Relaxed surfaces of TaPd2 (Immm)

Miller indices refer to the conventional cell with roughly a = 2.9 Å, b = 8.4 Å, c = 3.8 Å. A slab's termination, or an adsorbate's site, needn't be the most stable one. Unless it was free, the lattice is the bulk crystal's, which may come from another functional.

A (010) slab (8 Pd and 4 Ta atoms), relaxed in r2SCAN+rVV10:
12
Lattice="2.8665 0 0 0 3.8241 0 0 0 30.301" pbc="T T F"
Pd 0 0 7.481
Ta 1.433 1.912 8.869
Pd 0 0 10.257
Pd 1.433 1.912 11.653
Ta 0 0 13.05
Pd 1.433 1.912 14.434
Pd 0 0 15.867
Ta 1.433 1.912 17.251
Pd 0 0 18.648
Pd 1.433 1.912 20.044
Ta 0 0 21.432
Pd 1.433 1.912 22.82

A (101) slab (14 Pd and 7 Ta atoms), relaxed in r2SCAN+rVV10:
21
Lattice="4.7792 0 0 -2.3896 4.2068 0 0 0 28.6621" pbc="T T F"
Ta 0.29 0 7.512
Pd 2.628 1.37 7.46
Pd 0.238 2.837 7.46
Ta 3.066 0 9.719
Pd 0.667 1.373 9.735
Pd 3.057 2.834 9.735
Pd 3.697 1.39 12.033
Pd 1.307 2.817 12.033
Ta 1.32 0 12.064
Ta 4.4 0 14.331
Pd 2.011 1.396 14.331
Pd -0.379 2.81 14.331
Ta 2.702 0 16.598
Pd 0.325 1.39 16.629
Pd 2.714 2.817 16.629
Ta 0.955 0 18.943
Pd 3.354 1.373 18.927
Pd 0.965 2.834 18.927
Ta 3.732 0 21.15
Pd 1.394 1.37 21.202
Pd -0.996 2.837 21.202

A (031) slab (14 Pd and 7 Ta atoms), relaxed in r2SCAN+rVV10:
21
Lattice="2.8665 0 0 1.4333 7.1135 0 0 0 28.4888" pbc="T T F"
Pd 2.867 1.673 7.402
Pd 2.867 6.354 7.437
Ta 1.433 3.991 7.621
Pd 1.433 2.337 9.709
Ta 1.433 7.099 9.672
Pd 2.867 4.732 9.778
Pd 1.433 0.714 11.947
Ta 2.867 3.077 11.992
Pd 1.433 5.46 12.016
Pd 2.867 1.413 14.239
Pd 1.433 3.808 14.25
Ta 2.867 6.167 14.244
Ta 1.433 2.144 16.497
Pd 2.867 4.507 16.542
Pd 1.433 6.875 16.473
Pd 1.433 0.489 18.71
Pd 2.867 2.885 18.779
Ta 1.433 5.236 18.816
Ta 2.867 1.23 20.868
Pd 1.433 3.548 21.087
Pd 2.867 5.98 21.052

A (051) slab (20 Pd and 10 Ta atoms), relaxed in r2SCAN+rVV10:
30
Lattice="2.8665 0 0 1.4333 10.4449 0 0 0 29.7667" pbc="T T F"
Pd 2.867 2.247 7.517
Ta 2.867 10.42 8.145
Pd 1.433 8.097 8.396
Pd 2.867 5.711 8.909
Ta 1.433 3.429 9.53
Pd 2.867 1.131 10.111
Pd 2.867 9.221 10.515
Ta 1.433 6.915 10.957
Pd 2.867 4.632 11.534
Pd 1.433 2.341 12.115
Ta 1.433 10.435 12.594
Pd 2.867 8.11 13.039
Pd 1.433 5.803 13.598
Ta 2.867 3.51 14.145
Pd 1.433 1.201 14.641
Pd 1.433 9.3 15.126
Ta 2.867 6.991 15.622
Pd 1.433 4.698 16.169
Pd 2.867 2.391 16.728
Ta 1.433 0.066 17.173
Pd 1.433 8.16 17.652
Pd 2.867 5.869 18.232
Ta 1.433 3.585 18.81
Pd 2.867 1.28 19.251
Pd 2.867 9.369 19.656
Ta 1.433 7.072 20.237
Pd 2.867 4.789 20.857
Pd 1.433 2.404 21.37
Ta 2.867 0.081 21.622
Pd 2.867 8.253 22.25
